Relaxed point defects in NaKTe2B2O10 (Pna21)

Each is one defect in a periodic cell, named by the atoms that it adds and removes. Nearby atoms may have rearranged, and its site needn't be the most stable one. Unless it was free, the lattice is the bulk crystal's, which may come from another functional.

One O vacancy (B16K8Na8O79Te16), relaxed in r2SCAN:
127
Lattice="0 6.0164 -10.2016 0 0 -20.4033 -12.2598 0 0" pbc="T T T"
O -9.388 5.669 -29.573
O -0.093 5.996 -29.265
O -5.029 4.923 -28.342
Te -3.109 4.586 -28.177
B -0.046 4.999 -28.153
O -7.379 4.796 -28.066
O -9.502 5.827 -26.942
O -12.169 5.861 -26.942
O -2.999 5.907 -26.808
Te -10.885 5.804 -25.57
Te -4.772 3.167 -25.535
O -10.961 3.947 -25.327
O -4.808 5.049 -25.341
O -9.017 2.691 -24.485
O -9.362 5.968 -24.361
O -3.25 3.088 -24.31
O -6.055 3.007 -24.154
Na -1.568 4.512 -23.358
Na -7.758 4.458 -23.327
O -1.132 1.995 -23.177
Te -3.033 1.612 -23.062
B -6.093 1.994 -23.014
O -11.029 1.844 -22.929
O -8.867 2.837 -21.834
O -6.188 2.827 -21.799
O -3.182 2.885 -21.662
K -11.115 3.906 -21.056
K -4.953 5.079 -21.07
O -1.435 4.276 -20.799
O -7.515 4.734 -20.759
B -2.306 3.126 -20.496
B -8.402 5.878 -20.539
Te -1.379 0.163 -20.443
Te -7.498 2.843 -20.436
O -7.47 0.974 -20.167
O -1.36 2.032 -20.19
O -9.393 5.692 -19.492
O -3.254 3.358 -19.391
O -2.909 0.041 -19.225
O -9.01 2.98 -19.182
O -0.017 5.935 -19.209
O -6.189 3.032 -19.081
Na -10.677 1.49 -18.365
Na -4.515 1.54 -18.286
O -11.129 4.104 -18.066
O -5.006 4.958 -18.135
B -6.159 4.025 -17.954
Te -9.222 4.52 -18.005
Te -3.088 4.632 -17.972
B -0.041 5.077 -17.963
O -1.225 4.214 -17.864
O -7.344 4.856 -17.886
O -12.215 6.014 -16.879
O -9.477 5.969 -16.872
O -3.382 3.188 -16.753
O -6.062 3.173 -16.736
O -9.066 3.23 -16.551
O -3.01 5.944 -16.599
K -7.138 0.687 -15.963
K -1.193 2.02 -16.025
O -4.697 1.288 -15.663
O -10.758 1.76 -15.713
B -9.66 2.572 -15.522
B -3.838 0.119 -15.407
Te -4.764 3.179 -15.363
Te -10.96 5.751 -15.359
O -4.799 5.045 -15.118
O -2.873 0.328 -14.31
O -8.988 2.667 -14.322
O -3.238 3.075 -14.137
O -9.32 5.957 -14.064
O -12.191 0.068 -14.047
O -6.056 2.993 -13.99
O -7.239 1.068 -13.062
O -1.104 1.96 -13.068
Na -7.652 4.574 -13.137
Na -1.658 4.563 -13.131
B -12.227 1.028 -12.873
Te -9.148 1.382 -12.863
Te -3.027 1.612 -12.889
B -6.089 2.009 -12.855
O -4.893 1.19 -12.767
O -11.009 1.838 -12.791
O -2.748 0.17 -11.675
O -0.091 0.15 -11.703
O -8.871 2.844 -11.682
O -9.242 0.037 -11.559
O -6.211 2.855 -11.645
O -3.117 2.923 -11.514
K -11.082 3.968 -10.875
K -4.965 5.1 -10.857
O -1.398 4.284 -10.537
O -7.54 4.737 -10.54
Te -1.365 0.149 -10.289
Te -7.498 2.847 -10.256
B -2.27 3.122 -10.305
B -8.424 5.903 -10.271
O -7.46 0.974 -10.087
O -1.313 2.022 -10.061
O -3.24 3.311 -9.202
O -2.867 0.074 -9.032
O -9.035 2.925 -9.045
O -6.21 2.991 -8.872
Na -10.746 1.51 -7.988
Na -4.545 1.485 -8.027
O -11.162 4.064 -7.936
Te -9.242 4.372 -7.771
B -6.172 3.986 -7.738
O -1.241 4.184 -7.637
O -6.067 3.166 -6.515
O -3.4 3.158 -6.543
O -9.165 3.06 -6.403
K -7.319 0.913 -5.704
K -1.147 2.107 -5.698
O -4.74 1.28 -5.431
O -10.851 1.664 -5.377
B -3.85 0.133 -5.19
B -9.994 2.817 -5.172
O -2.883 0.347 -4.097
O -0.004 0.065 -3.718
O -7.228 1.08 -2.794
Te -9.169 1.387 -2.665
B -12.238 1.027 -2.623
O -4.891 1.174 -2.552
O -2.737 0.154 -1.453
O -0.062 0.21 -1.37
O -9.272 0.121 -1.237
